Relaxed point defects in KNaAl2Si2Te2Se6 (P1)

Each is one defect in a periodic cell, named by the atoms that it adds and removes. Nearby atoms may have rearranged, and its site needn't be the most stable one. Unless it was free, the lattice is the bulk crystal's, which may come from another functional.

One Se vacancy (Al8K4Na4Se23Si8Te8, charge +2), relaxed in r2SCAN+rVV10:
55
Lattice="-0.2256 0.2274 12.3241 7.7255 -8.0557 6.1792 8.2306 8.2876 6.1624" pbc="T T T"
Se 2.721 -1.222 3.063
Na 4.478 4.426 4.334
Al 3.924 0.031 4.676
Se 6.096 -5.026 5.905
Se 6.749 3.109 6.087
Se 2.759 1.321 6.298
Se 5.335 -1.109 6.376
Al 6.674 -3.112 7.171
K 7.682 -7.985 7.406
K 8.093 0.363 7.633
Al 8.082 4.266 7.732
Si 3.967 0.142 7.824
Se 10.737 -1.158 9.115
Se 2.713 -1.14 9.229
Te 5.322 1.596 9.326
Se 9.296 2.957 9.339
Se 6.879 5.604 9.309
Se 6.057 -2.684 9.456
Na 11.974 4.242 10.13
Na 4.224 4.472 10.448
Al 11.888 0.138 10.791
Si 8.089 4.295 10.757
Al 3.851 0.152 10.929
Si 7.309 -3.603 11.042
Te 9.257 -2.684 12.132
Se 6.688 3.193 12.206
Se 6.31 -5.082 12.323
Se 10.595 1.4 12.338
Te 9.664 5.52 12.285
Se 13.074 -1.188 12.404
Se 2.594 1.499 12.436
Se 5.028 -1.136 12.553
Si 11.834 0.153 13.792
K 7.844 0.287 13.787
K 8.181 8.312 13.815
Si 3.788 0.233 13.906
Al 7.998 4.302 13.885
Al 7.757 -3.944 13.974
Se 10.583 -1.078 15.294
Te 13.235 1.627 15.295
Se 6.494 -2.512 15.381
Te 5.131 1.72 15.43
Se 6.755 5.665 15.426
Se 9.092 2.957 15.543
Se 8.885 -5.184 15.654
Na 11.653 4.137 16.614
Si 7.548 -3.827 16.935
Al 11.803 0.198 16.939
Si 7.927 4.375 16.916
Te 9.47 5.694 18.392
Se 10.584 1.556 18.473
Se 13.004 -1.095 18.555
Te 8.887 -2.599 18.686
Si 11.786 0.267 19.931
Te 13.137 1.742 21.466

One Se vacancy (Al8K4Na4Se23Si8Te8, charge -2), relaxed in r2SCAN+rVV10:
55
Lattice="-0.2256 0.2274 12.3241 7.7255 -8.0557 6.1792 8.2306 8.2876 6.1624" pbc="T T T"
Se 2.767 -1.134 3.03
Al 3.947 0.149 4.684
Na 4.292 4.01 5.567
Se 6.468 -5.168 6.019
Se 2.681 1.464 6.249
Se 5.18 -1.107 6.304
Se 6.775 2.748 6.279
Al 8.05 4.167 7.648
K 8.22 8.271 7.624
Al 7.743 -4.005 7.695
Si 3.952 0.217 7.723
K 7.993 0.112 7.795
Se 10.8 -1.237 9.103
Se 6.43 -2.706 9.232
Se 2.632 -1.019 9.163
Se 8.92 -5.284 9.338
Te 5.289 1.67 9.322
Se 9.313 2.949 9.319
Se 6.9 5.557 9.282
Na 11.977 4.338 10.053
Si 7.666 -3.952 10.696
Al 11.892 0.089 10.77
Si 8.153 4.314 10.774
Na 4.324 4.435 10.847
Al 3.771 0.238 10.867
Te 9.872 5.519 12.128
Se 6.326 -5.051 12.199
Te 9.132 -2.543 12.185
Se 10.597 1.401 12.277
Se 6.74 3.316 12.252
Se 13.108 -1.162 12.421
Se 2.499 1.58 12.38
Se 4.985 -1.006 12.507
K 8.16 8.277 13.621
Si 11.814 0.183 13.773
K 7.797 0.423 13.797
Al 7.609 -3.869 13.852
Si 3.758 0.371 13.865
Al 7.97 4.727 14.081
Se 10.595 -1.058 15.286
Te 13.139 1.714 15.283
Se 6.355 -2.554 15.42
Te 5.067 1.904 15.377
Se 8.827 -5.153 15.461
Se 9.018 2.952 15.534
Na 11.425 4.365 16.367
Si 7.434 4.388 16.65
Si 7.6 -3.832 16.864
Al 11.729 0.282 16.936
Te 9.154 5.752 18.198
Te 9.097 -2.494 18.373
Se 13.005 -0.995 18.522
Se 10.461 1.551 18.502
Si 11.739 0.295 19.931
Te 13.151 1.72 21.467

One Se vacancy (Al8K4Na4Se23Si8Te8, charge +1, atomic moments summing to 0.5 μB), relaxed in r2SCAN+rVV10:
55
Lattice="-0.2256 0.2274 12.3241 7.7255 -8.0557 6.1792 8.2306 8.2876 6.1624" pbc="T T T"
Se 2.695 -1.152 3.056
Na 3.816 -3.951 3.881
Na 4.403 4.425 4.567
Al 3.941 0.075 4.668
Se 6.043 -5.004 5.892
Se 6.802 3.066 6.099
Se 2.76 1.362 6.282
Se 5.297 -1.103 6.365
Al 6.633 -3.129 7.228
K 7.679 -7.922 7.393
K 8.079 0.298 7.73
Al 8.102 4.253 7.744
Si 3.944 0.153 7.803
Se 10.738 -1.176 9.159
Se 2.67 -1.105 9.213
Te 5.304 1.606 9.311
Se 6.876 5.579 9.314
Se 9.329 2.964 9.356
Se 6.167 -2.669 9.488
Na 4.16 4.447 10.425
Si 7.599 -4.035 10.705
Al 11.881 0.141 10.821
Si 8.102 4.291 10.767
Al 3.819 0.169 10.909
Te 9.24 -2.737 12.127
Se 6.717 3.177 12.219
Se 6.32 -5.123 12.275
Te 9.658 5.539 12.29
Se 13.117 -1.15 12.431
Se 10.608 1.408 12.383
Se 2.575 1.545 12.407
Se 4.996 -1.112 12.535
K 8.128 8.372 13.726
K 7.853 0.224 13.765
Si 11.853 0.158 13.828
Al 7.682 -3.926 13.873
Si 3.77 0.272 13.876
Al 8.012 4.306 13.903
Se 10.597 -1.076 15.318
Te 13.25 1.62 15.343
Se 6.422 -2.505 15.351
Te 5.126 1.76 15.394
Se 6.738 5.636 15.448
Se 8.81 -5.155 15.614
Se 9.158 2.991 15.55
Na 11.839 4.208 16.746
Si 7.486 -3.812 16.9
Si 7.95 4.369 16.921
Al 11.799 0.197 16.974
Te 9.465 5.714 18.407
Se 10.554 1.534 18.508
Te 8.83 -2.59 18.645
Se 12.976 -1.12 18.588
Si 11.767 0.254 19.968
Te 13.116 1.737 21.487

One Se vacancy (Al8K4Na4Se23Si8Te8, charge -1, atomic moments summing to 0.4 μB), relaxed in r2SCAN+rVV10:
55
Lattice="-0.2256 0.2274 12.3241 7.7255 -8.0557 6.1792 8.2306 8.2876 6.1624" pbc="T T T"
Se 2.754 -1.115 3.004
Na 3.767 -3.918 3.952
Al 3.94 0.166 4.661
Na 4.189 4.037 5.617
Se 6.438 -5.158 6.02
Se 6.824 2.887 6.09
Se 2.654 1.464 6.219
Se 5.156 -1.099 6.283
Al 8.067 4.202 7.631
K 8.215 8.287 7.573
Al 7.71 -3.996 7.699
Si 3.919 0.219 7.689
K 7.977 0.151 7.744
Se 10.777 -1.237 9.119
Se 6.395 -2.693 9.234
Se 2.629 -1.012 9.154
Te 5.255 1.694 9.248
Se 8.89 -5.273 9.341
Se 9.299 2.966 9.314
Se 6.836 5.518 9.262
Si 7.635 -3.942 10.698
Al 11.869 0.083 10.792
Al 3.782 0.257 10.843
Si 8.09 4.294 10.75
Na 4.195 4.415 10.889
Se 6.29 -5.037 12.205
Te 9.096 -2.531 12.187
Te 9.709 5.556 12.187
Se 10.576 1.379 12.316
Se 6.727 3.228 12.259
Se 13.096 -1.171 12.432
Se 2.512 1.591 12.362
Se 4.997 -0.994 12.476
K 8.123 8.37 13.64
Si 11.817 0.168 13.8
Si 3.767 0.371 13.84
Al 7.577 -3.853 13.857
K 7.811 0.327 13.892
Al 8.04 4.43 14.023
Se 10.612 -1.081 15.319
Te 13.182 1.665 15.301
Se 6.32 -2.542 15.428
Te 5.078 1.9 15.361
Se 8.814 -5.124 15.465
Se 9.215 2.922 15.522
Na 11.696 4.418 16.416
Si 7.691 4.405 16.61
Si 7.573 -3.816 16.871
Al 11.759 0.258 16.963
Te 9.292 5.74 18.236
Te 9.058 -2.47 18.38
Se 10.495 1.543 18.522
Se 13.015 -1.022 18.565
Si 11.743 0.28 19.964
Te 13.126 1.723 21.504

One Te vacancy (Al8K4Na4Se24Si8Te7, charge +2), relaxed in r2SCAN+rVV10:
55
Lattice="-0.2256 0.2274 12.3241 7.7255 -8.0557 6.1792 8.2306 8.2876 6.1624" pbc="T T T"
Se 2.576 -1.556 2.991
Al 3.174 -0.551 5.04
Se 6.525 -5.185 6.047
Se 6.878 3.183 6.049
Se 2.642 1.459 6.125
Se 5.146 -1.081 6.208
Si 3.939 0.269 7.643
Al 7.816 -4.004 7.702
K 8.017 0.097 7.702
Al 8.126 4.246 7.798
Se 2.671 -0.968 9.115
Se 6.519 -2.652 9.198
Se 10.741 -1.176 9.18
Te 5.28 1.766 9.163
Se 6.899 5.635 9.296
Se 8.998 -5.244 9.379
Se 9.271 2.919 9.405
Na 4.002 -3.767 10.378
Si 7.717 -3.895 10.717
Na 12.208 3.993 10.749
Si 8.108 4.344 10.742
Al 11.866 0.151 10.835
Al 3.886 0.28 10.753
Na 11.827 -3.587 10.975
Se 6.338 -5.005 12.185
Te 9.105 -2.458 12.239
Se 4.977 -1.253 12.304
Se 10.562 1.477 12.347
Se 6.72 3.361 12.271
Te 9.739 5.597 12.262
Se 13.041 -1.122 12.504
Se 2.515 1.346 12.458
Si 3.04 -0.662 13.26
K 7.594 -7.808 13.7
K 15.814 0.292 13.748
Si 11.785 0.264 13.845
Al 7.593 -3.828 13.876
K 7.654 0.362 13.947
Al 7.961 4.505 13.944
Se 10.496 -0.909 15.349
Te 13.17 1.723 15.35
Se 8.867 -5.107 15.458
Se 6.316 -2.566 15.473
Se 9.148 3.137 15.495
Se 6.756 5.852 15.504
Na 11.674 -3.452 16.408
Si 7.631 -3.813 16.881
Si 7.964 4.505 16.858
Al 11.747 0.316 17.017
Te 9.18 -2.529 18.38
Te 9.731 5.51 18.495
Se 12.99 -1.002 18.586
Se 10.49 1.579 18.591
Si 11.749 0.302 20.006
Te 13.135 1.748 21.53

One Te vacancy (Al8K4Na4Se24Si8Te7, charge -2), relaxed in r2SCAN+rVV10:
55
Lattice="-0.2256 0.2274 12.3241 7.7255 -8.0557 6.1792 8.2306 8.2876 6.1624" pbc="T T T"
K 0.139 0.078 1.481
Se 2.777 -1.234 2.947
Al 3.975 0.597 4.304
Na 3.941 -3.469 4.36
Na 4.007 3.676 4.773
Se 6.518 -5.136 6.026
Se 5.104 -0.966 6.088
Se 6.732 2.983 6.098
Se 2.413 1.414 6.308
K 7.899 0.125 7.61
Si 3.81 0.175 7.559
Al 7.813 -3.975 7.686
Al 8.005 4.217 7.733
Se 2.656 -1.127 9.105
Se 6.505 -2.673 9.198
Se 10.696 -1.07 9.158
Te 5.215 1.561 9.163
Se 9.03 -5.228 9.322
Se 6.715 5.517 9.28
Se 9.226 2.96 9.368
Na 3.842 -3.662 10.587
Si 7.74 -3.914 10.685
Si 7.967 4.281 10.745
Al 11.838 0.219 10.83
Al 3.865 0.06 10.865
Na 3.885 3.876 10.917
Se 6.429 -5.078 12.179
Te 9.232 -2.554 12.196
Se 4.999 -1.464 12.228
Se 6.611 3.135 12.219
Te 9.434 5.632 12.271
Se 13.096 -1.031 12.437
Se 10.523 1.465 12.385
Se 2.817 1.463 12.471
Al 7.699 -3.887 13.839
K 7.584 0.244 13.774
Si 11.811 0.255 13.829
Al 7.878 4.305 13.897
Si 4.215 0.167 14.015
K 8.047 8.389 13.973
Se 10.581 -0.983 15.325
Te 13.177 1.744 15.335
Se 6.437 -2.547 15.391
Se 8.883 -5.165 15.488
Se 9.026 2.968 15.521
Se 6.512 5.518 15.46
Si 7.657 -3.809 16.862
Si 7.825 4.334 16.919
Al 11.755 0.303 16.978
Te 9.158 -2.46 18.367
Te 9.345 5.709 18.38
Se 10.462 1.616 18.503
Se 12.977 -0.921 18.631
Si 11.698 0.406 19.995
Te 13 1.934 21.519

One Te vacancy (Al8K4Na4Se24Si8Te7, charge +1, atomic moments summing to 0.5 μB), relaxed in r2SCAN+rVV10:
55
Lattice="-0.2256 0.2274 12.3241 7.7255 -8.0557 6.1792 8.2306 8.2876 6.1624" pbc="T T T"
Se 2.659 -1.579 3.092
Al 3.193 -0.579 5.128
Se 6.502 -5.14 6.043
Se 6.769 3.076 6.128
Se 2.64 1.447 6.179
Se 5.174 -1.071 6.296
K 7.661 -7.933 7.584
K -0.119 0.16 7.649
Al 7.805 -3.983 7.71
K 8.024 0.164 7.729
Si 3.966 0.301 7.705
Al 8.155 4.336 7.667
Se 6.516 -2.663 9.234
Se 10.749 -1.152 9.151
Se 2.706 -0.914 9.188
Te 5.302 1.794 9.22
Se 9.358 3.032 9.289
Se 6.927 5.673 9.255
Se 9.006 -5.245 9.359
Na 3.908 -3.689 10.543
Na 12.151 4.077 10.593
Si 7.735 -3.918 10.721
Si 8.14 4.367 10.675
Al 11.871 0.156 10.819
Al 3.949 0.308 10.854
Na 11.913 -3.65 10.984
Se 6.724 3.268 12.11
Se 6.39 -5.054 12.2
Te 9.165 -2.515 12.238
Se 5.048 -1.29 12.32
Se 10.546 1.47 12.314
Te 9.673 5.571 12.337
Se 13.066 -1.087 12.488
Se 2.736 1.416 12.625
Si 3.084 -0.718 13.318
Si 11.787 0.283 13.821
Al 7.633 -3.857 13.882
K 7.641 0.303 13.858
Al 7.869 4.333 13.901
Se 10.521 -0.905 15.334
Te 13.143 1.786 15.311
Se 6.347 -2.563 15.448
Se 6.505 5.568 15.4
Se 8.886 -5.111 15.5
Se 9.008 2.959 15.473
Na 11.739 -3.435 16.483
Si 7.801 4.337 16.839
Si 7.636 -3.794 16.887
Al 11.753 0.359 16.985
Te 9.43 5.828 18.233
Te 9.161 -2.488 18.39
Se 13 -0.956 18.551
Se 10.509 1.63 18.568
Si 11.756 0.333 19.982
Te 13.145 1.758 21.525

One Te vacancy (Al8K4Na4Se24Si8Te7, charge -1, atomic moments summing to 0.4 μB), relaxed in r2SCAN+rVV10:
55
Lattice="-0.2256 0.2274 12.3241 7.7255 -8.0557 6.1792 8.2306 8.2876 6.1624" pbc="T T T"
K 0.061 0.065 1.464
Se 2.704 -1.326 2.95
Na 3.915 -3.655 4.4
Al 3.885 0.279 4.356
Na 4.035 3.82 4.844
Se 6.518 -5.123 6.043
Se 5.158 -1.016 6.065
Se 6.717 2.975 6.077
Se 2.545 1.384 6.167
Si 3.878 0.164 7.551
Al 7.824 -3.963 7.699
K 7.953 0.152 7.655
Al 7.999 4.227 7.702
Se 2.697 -1.112 9.085
Se 6.533 -2.66 9.233
Se 10.717 -1.08 9.151
Te 5.219 1.581 9.157
Se 9.047 -5.225 9.33
Se 9.237 2.978 9.33
Se 6.716 5.524 9.255
Si 7.774 -3.905 10.706
Na 3.877 -3.699 10.704
Si 7.967 4.282 10.713
Al 11.847 0.221 10.822
Al 3.856 0.103 10.864
Na 3.915 3.98 10.93
Se 6.449 -5.061 12.191
Te 9.241 -2.539 12.223
Se 6.603 3.122 12.17
Se 4.999 -1.336 12.34
Te 9.426 5.613 12.268
Se 13.087 -1.031 12.441
Se 10.526 1.482 12.363
Se 2.753 1.46 12.484
K 7.615 0.272 13.831
Si 11.803 0.274 13.822
Al 7.701 -3.867 13.863
Al 7.844 4.289 13.87
K 8.079 8.415 13.91
Si 4.08 0.184 14.041
Se 10.576 -0.958 15.325
Te 13.164 1.773 15.324
Se 6.414 -2.551 15.408
Se 6.462 5.495 15.422
Se 8.894 -5.142 15.512
Se 8.995 2.953 15.492
Si 7.652 -3.796 16.879
Si 7.787 4.319 16.871
Al 11.759 0.324 16.973
Te 9.303 5.709 18.308
Te 9.152 -2.441 18.372
Se 10.481 1.636 18.512
Se 12.989 -0.916 18.61
Si 11.717 0.403 19.989
Te 13.034 1.918 21.514

One Al vacancy (Al7K4Na4Se24Si8Te8, charge -3), relaxed in r2SCAN+rVV10:
55
Lattice="-0.2256 0.2274 12.3241 7.7255 -8.0557 6.1792 8.2306 8.2876 6.1624" pbc="T T T"
Se 2.748 -1.156 2.962
Al 3.888 0.14 4.625
Se 6.492 -5.176 6.044
Se 6.732 3.132 6.017
Se 5.116 -1.118 6.247
Se 2.595 1.411 6.176
K 7.941 0.217 7.541
Si 3.848 0.186 7.632
K 7.679 -7.96 7.681
Al 7.722 -3.942 7.699
Al 8.039 4.241 7.708
Se 10.488 -1.202 8.873
Se 2.634 -1.065 9.135
Te 5.185 1.696 9.148
Se 8.939 -5.219 9.314
Se 6.409 -2.668 9.253
Se 9.21 2.852 9.274
Se 6.84 5.542 9.31
Si 7.68 -3.916 10.705
Na 12.08 -2.638 10.69
Si 8.058 4.198 10.717
Al 3.785 0.235 10.79
Na 11.878 3.204 11.021
Se 6.354 -5.081 12.195
Te 9.14 -2.553 12.215
Se 6.688 3.11 12.214
Te 9.659 5.466 12.197
Se 2.503 1.542 12.317
Se 5.013 -1.003 12.421
Se 10.368 1.327 12.48
Se 13.286 -1.082 12.665
K 8.067 8.38 13.633
Si 11.813 0.197 13.71
Si 3.746 0.325 13.804
Al 8.046 4.233 13.847
Al 7.602 -3.889 13.861
K 7.82 0.178 14.019
Se 10.628 -1.052 15.347
Te 13.135 1.754 15.307
Te 5.033 1.861 15.322
Se 6.81 5.653 15.34
Se 6.294 -2.605 15.399
Se 8.855 -5.135 15.474
Se 9.162 2.982 15.54
Na 11.803 -3.436 16.768
Si 7.589 -3.807 16.86
Si 7.94 4.387 16.868
Al 11.78 0.286 16.961
Na 11.919 4.084 17.104
Te 9.053 -2.423 18.378
Te 9.42 5.739 18.398
Se 10.543 1.612 18.504
Se 12.971 -1.019 18.556
Si 11.702 0.285 20.068
Te 13.188 1.634 21.466

One Al vacancy (Al7K4Na4Se24Si8Te8, charge -2, atomic moments summing to 0.6 μB), relaxed in r2SCAN+rVV10:
55
Lattice="-0.2256 0.2274 12.3241 7.7255 -8.0557 6.1792 8.2306 8.2876 6.1624" pbc="T T T"
Se 2.761 -1.146 2.963
Al 3.896 0.157 4.626
Se 6.728 3.154 6.03
Se 6.473 -5.194 6.058
Se 5.138 -1.088 6.25
Se 2.584 1.416 6.174
Si 3.856 0.206 7.631
K 7.98 0.192 7.642
K 7.686 -7.978 7.689
Al 7.737 -3.939 7.682
Al 8.066 4.262 7.69
Se 10.494 -1.489 8.841
Se 2.65 -1.056 9.137
Te 5.189 1.717 9.147
Se 6.439 -2.653 9.244
Se 8.951 -5.206 9.313
Se 9.246 2.91 9.271
Se 6.82 5.56 9.268
Si 7.699 -3.899 10.697
Na 12.082 -3.009 10.712
Si 8.051 4.247 10.693
Al 3.794 0.257 10.791
Na 11.862 3.402 11.066
Se 6.347 -5.063 12.163
Te 9.149 -2.526 12.219
Se 6.703 3.13 12.181
Te 9.595 5.561 12.187
Se 13.203 -0.743 12.27
Se 2.496 1.556 12.317
Se 5.032 -0.97 12.423
Se 10.264 1.515 12.545
Si 11.776 0.359 13.646
Al 7.606 -3.882 13.836
Si 3.748 0.343 13.802
Al 8.062 4.225 13.84
K 7.826 0.141 14.144
Se 10.776 -1.055 15.262
Te 13.153 1.783 15.298
Te 5.034 1.887 15.316
Se 6.79 5.631 15.329
Se 8.798 -5.184 15.446
Se 6.179 -2.713 15.361
Se 9.173 2.995 15.561
Si 7.526 -3.855 16.82
Na 11.823 -3.516 16.919
Si 7.936 4.403 16.871
Al 11.857 0.273 16.963
Na 11.967 4.229 16.992
Te 9.005 -2.437 18.284
Te 9.427 5.764 18.375
Se 13.037 -1.063 18.557
Se 10.66 1.551 18.611
K 15.782 0.367 19.912
Si 11.676 0.063 20.102
Te 13.055 1.298 21.809

One Si vacancy (Al8K4Na4Se24Si7Te8, charge -4), relaxed in r2SCAN+rVV10:
55
Lattice="-0.2256 0.2274 12.3241 7.7255 -8.0557 6.1792 8.2306 8.2876 6.1624" pbc="T T T"
Se 2.719 -1.095 3.314
Na 5.148 4.469 4.643
Al 3.984 0.132 4.929
Se 6.581 -5.192 6.07
Se 2.67 1.421 6.441
Se 6.439 2.752 6.405
Se 5.068 -1.244 6.544
Al 7.904 4.081 7.569
Al 7.86 -4.024 7.73
K 7.89 0.174 7.659
K 8.239 8.199 7.771
Si 3.875 0.149 7.916
Se 10.784 -1.119 9.058
Se 6.606 -2.689 9.278
Se 6.783 5.517 9.3
Se 9.035 -5.314 9.365
Se 2.541 -1.052 9.371
Se 9.074 2.826 9.397
Te 5.232 1.539 9.509
Si 7.829 -3.948 10.733
Al 11.917 0.239 10.685
Na 4.291 4.477 10.665
Si 7.965 4.254 10.812
Al 3.725 0.142 11.083
Se 6.472 -5.035 12.227
Te 9.347 -2.617 12.218
Se 10.566 1.471 12.191
Se 13.215 -0.912 12.34
Se 6.526 3.261 12.291
Te 9.552 5.453 12.307
Se 2.538 1.538 12.617
Se 4.915 -1.149 12.709
K 7.792 0.329 13.581
Si 11.819 0.322 13.693
K 8.106 8.337 13.729
Al 7.769 -3.871 13.885
Si 3.766 0.288 14.103
Al 7.867 4.339 14.178
Se 10.639 -1.01 15.166
Te 13.092 1.878 15.233
Se 8.958 2.671 15.335
Se 6.661 5.979 15.251
Se 6.459 -2.592 15.435
Se 8.939 -5.163 15.53
Te 5.246 1.68 15.591
Na 10.904 4.283 16.38
Al 11.693 0.367 16.829
Si 7.678 -3.847 16.906
Te 9.171 -2.478 18.388
Se 12.999 -0.889 18.386
Se 10.379 1.542 18.427
Te 9.447 5.667 18.66
Si 11.738 0.344 19.838
Na 11.264 4.64 20.896
Te 13.031 1.941 21.329

One Si vacancy (Al8K4Na4Se24Si7Te8, charge -3, atomic moments summing to 0.6 μB), relaxed in r2SCAN+rVV10:
55
Lattice="-0.2256 0.2274 12.3241 7.7255 -8.0557 6.1792 8.2306 8.2876 6.1624" pbc="T T T"
Se 2.662 -1.195 3.258
Na 4.991 4.492 4.686
Al 3.965 0.04 4.876
Se 6.622 -5.15 6.079
Se 2.671 1.335 6.4
Se 6.287 2.723 6.428
Se 5.127 -1.27 6.49
Al 7.714 4.098 7.559
Al 7.907 -4.006 7.749
K 7.929 0.195 7.661
K 8.184 8.266 7.818
Si 3.925 0.107 7.865
Se 10.861 -1.095 9.097
Se 6.662 -2.672 9.307
Se 2.579 -1.125 9.283
Se 9.117 2.991 9.291
Se 6.742 5.569 9.323
Se 9.07 -5.319 9.376
Te 5.242 1.462 9.539
Na 4.264 4.461 10.611
Al 11.901 0.312 10.747
Si 7.879 -3.948 10.754
Si 7.983 4.322 10.802
Al 3.689 0.047 11.049
Te 9.43 -2.641 12.233
Se 10.505 1.508 12.233
Se 6.523 -5.031 12.254
Se 6.57 3.299 12.307
Te 9.544 5.489 12.347
Se 13.165 -0.86 12.411
Se 2.481 1.445 12.563
Se 4.77 -1.326 12.7
K 7.733 0.233 13.552
Si 11.764 0.379 13.752
K 8.106 8.367 13.844
Al 7.84 -3.874 13.905
Si 3.694 0.212 14.059
Al 7.995 4.225 14.186
Se 10.647 -0.964 15.26
Te 13.086 1.929 15.265
Se 6.541 -2.565 15.439
Se 9 2.529 15.351
Te 5.18 1.626 15.513
Se 9.005 -5.155 15.561
Se 6.981 5.851 15.583
Na 10.957 4.266 16.25
Si 7.743 -3.818 16.926
Al 11.715 0.43 16.895
Te 8.959 5.744 18.264
Te 9.242 -2.462 18.424
Se 13.033 -0.814 18.477
Se 10.429 1.648 18.501
Si 11.778 0.44 19.915
Na 11.269 4.681 20.458
Te 13.046 2.027 21.419

One interstitial Se atom (Al8K4Na4Se25Si8Te8, charge -2), loosely relaxed in r2SCAN+rVV10:
57
Lattice="-0.2256 0.2274 12.3241 7.7255 -8.0557 6.1792 8.2306 8.2876 6.1624" pbc="T T T"
Se 2.942 -0.914 2.993
Na 3.754 -3.909 4.258
Al 4.538 0.122 4.564
Na 4.298 3.888 4.922
Se 2.883 1.41 5.931
Se 6.244 -5.199 5.965
Se 6.913 3.28 6.198
Se 4.872 -1.493 6.451
K 7.757 0.156 7.523
Al 7.512 -3.983 7.624
Si 3.825 0.147 7.576
Al 8.217 4.438 7.795
Se 10.598 -1.239 9.129
Se 2.441 -0.906 9.111
Te 5.096 1.768 9.065
Se 8.694 -5.293 9.235
Se 6.342 -2.611 9.23
Se 6.873 5.66 9.343
Se 9.338 3.036 9.381
Na 3.674 -3.61 10.158
Si 7.535 -3.955 10.64
Al 3.634 0.401 10.713
Al 11.824 0.043 10.756
Si 8.082 4.36 10.771
Se 6.118 -5.028 12.097
Se 2.105 1.52 12.129
Te 9.087 -2.708 12.167
Se 6.749 3.207 12.232
Se 10.605 1.431 12.269
Na 3.836 4.077 12.295
Te 9.59 5.653 12.273
Se 13.018 -1.199 12.418
Se 4.929 -0.607 12.416
K 7.812 0.301 13.443
K 7.537 -7.841 13.465
Si 3.571 0.753 13.748
Al 7.441 -3.946 13.783
Si 11.746 0.148 13.781
K 15.853 0.234 13.821
Al 8.01 4.366 13.936
Se 4.297 2.605 14.692
Se 10.458 -1.076 15.217
Se 6.091 -2.727 15.292
Te 13.074 1.613 15.34
Se 8.669 -5.205 15.384
Se 6.734 5.659 15.492
Se 9.371 3.249 15.55
Te 6.767 0.699 16.499
Si 7.379 -3.905 16.754
Al 11.591 0.156 16.922
Si 8.055 4.494 16.97
Te 8.823 -2.491 18.264
Te 9.625 5.821 18.442
Se 12.83 -1.134 18.542
Se 10.374 1.462 18.499
Si 11.603 0.214 19.947
Te 13.018 1.675 21.423

One interstitial Se atom (Al8K4Na4Se25Si8Te8, charge -1, atomic moments summing to 0.6 μB), relaxed in r2SCAN+rVV10:
57
Lattice="-0.2256 0.2274 12.3241 7.7255 -8.0557 6.1792 8.2306 8.2876 6.1624" pbc="T T T"
Se 2.852 -0.937 3.002
Al 4.305 -0.069 4.718
Na 4.144 3.985 4.955
Se 6.301 -5.202 6.028
Se 2.849 1.371 6.028
Se 6.825 3.283 6.116
Se 4.878 -1.542 6.571
K 7.759 0.206 7.539
Al 7.573 -3.945 7.654
Si 3.835 0.143 7.687
Al 8.156 4.431 7.711
Se 10.597 -1.193 9.109
Te 5.131 1.754 9.13
Se 8.845 -5.231 9.229
Se 2.452 -0.905 9.206
Se 6.387 -2.642 9.297
Se 9.3 3.042 9.295
Se 6.863 5.698 9.262
Na 3.606 -3.709 9.952
Na 11.974 4.207 10.414
Si 7.628 -3.975 10.678
Al 11.836 0.09 10.725
Si 8.066 4.39 10.68
Al 3.684 0.397 10.803
Se 6.247 -5.133 12.096
Se 6.709 3.259 12.138
Te 9.118 -2.684 12.232
Se 10.644 1.522 12.225
Te 9.586 5.643 12.214
Se 2.26 1.62 12.267
Se 13.016 -1.152 12.392
Se 4.945 -0.711 12.485
Na 3.866 4.198 12.498
K 7.835 0.383 13.356
Si 11.758 0.221 13.746
Al 7.501 -4.013 13.812
K 15.878 0.277 13.774
Si 3.678 0.674 13.824
Al 7.969 4.391 13.848
Se 4.609 2.491 14.788
Se 10.432 -0.976 15.176
Se 6.1 -2.803 15.299
Te 13.105 1.655 15.322
Se 6.705 5.707 15.403
Se 8.702 -5.252 15.455
Se 9.186 3.138 15.482
Te 6.497 0.612 16.398
Si 7.401 -3.932 16.783
Al 11.595 0.211 16.893
Si 7.968 4.498 16.887
Te 8.805 -2.421 18.24
Te 9.562 5.792 18.348
Se 12.833 -1.077 18.513
Se 10.35 1.502 18.465
K 15.786 0.393 19.713
Si 11.592 0.258 19.917
Te 13.026 1.707 21.38

One interstitial Te atom (Al8K4Na4Se24Si8Te9, charge -2), loosely relaxed in r2SCAN+rVV10:
57
Lattice="-0.2256 0.2274 12.3241 7.7255 -8.0557 6.1792 8.2306 8.2876 6.1624" pbc="T T T"
Se 2.596 -1.115 2.944
Al 3.82 0.087 4.618
Se 6.805 2.852 5.975
Se 6.647 -5.051 6.191
Se 5.045 -1.201 6.238
Se 2.578 1.383 6.2
Al 8.052 4.069 7.628
Si 3.788 0.108 7.655
K 8.071 0.085 7.718
Al 7.839 -3.866 7.852
Se 2.526 -1.096 9.129
Se 10.948 -1 9.109
Te 5.213 1.552 9.147
Se 6.784 5.407 9.146
Se 6.416 -2.604 9.315
Se 9.228 2.807 9.283
Se 8.898 -5.222 9.517
Na 11.702 -3.619 10.296
Si 7.99 4.16 10.632
Al 12.235 0.241 10.688
Si 7.645 -3.807 10.816
Al 3.747 0.143 10.787
Na 12.182 4.08 12.045
Se 6.667 3.028 12.131
Te 9.198 -2.468 12.224
Te 9.453 5.551 12.153
Se 10.808 1.383 12.345
Se 2.479 1.526 12.271
Se 6.259 -4.778 12.368
Se 13.002 -1.399 12.456
Se 4.937 -1.064 12.473
K 15.824 0.198 13.35
Si 11.874 0.01 13.807
Si 3.66 0.304 13.791
K 7.836 0.321 13.775
Al 7.886 4.266 13.798
Al 7.68 -3.661 13.987
Se 10.478 -1.141 15.21
Te 5.015 1.786 15.313
Te 13.296 1.423 15.37
Se 9.167 2.966 15.359
Se 6.627 5.485 15.406
Se 8.981 -4.924 15.539
Se 6.548 -2.304 15.595
Na 11.736 -3.679 16.531
Si 7.904 4.214 16.808
Al 11.693 -0.024 16.945
Si 7.744 -3.66 17.003
Na 11.792 3.752 17.15
Se 12.813 -1.554 18.298
Se 10.442 1.415 18.314
Te 9.419 5.565 18.311
Te 9.267 -2.458 18.571
K 15.386 0.405 18.746
Si 12.132 0.43 19.839
Te 12.403 2.882 21.585
Te 14.433 1.012 22.115
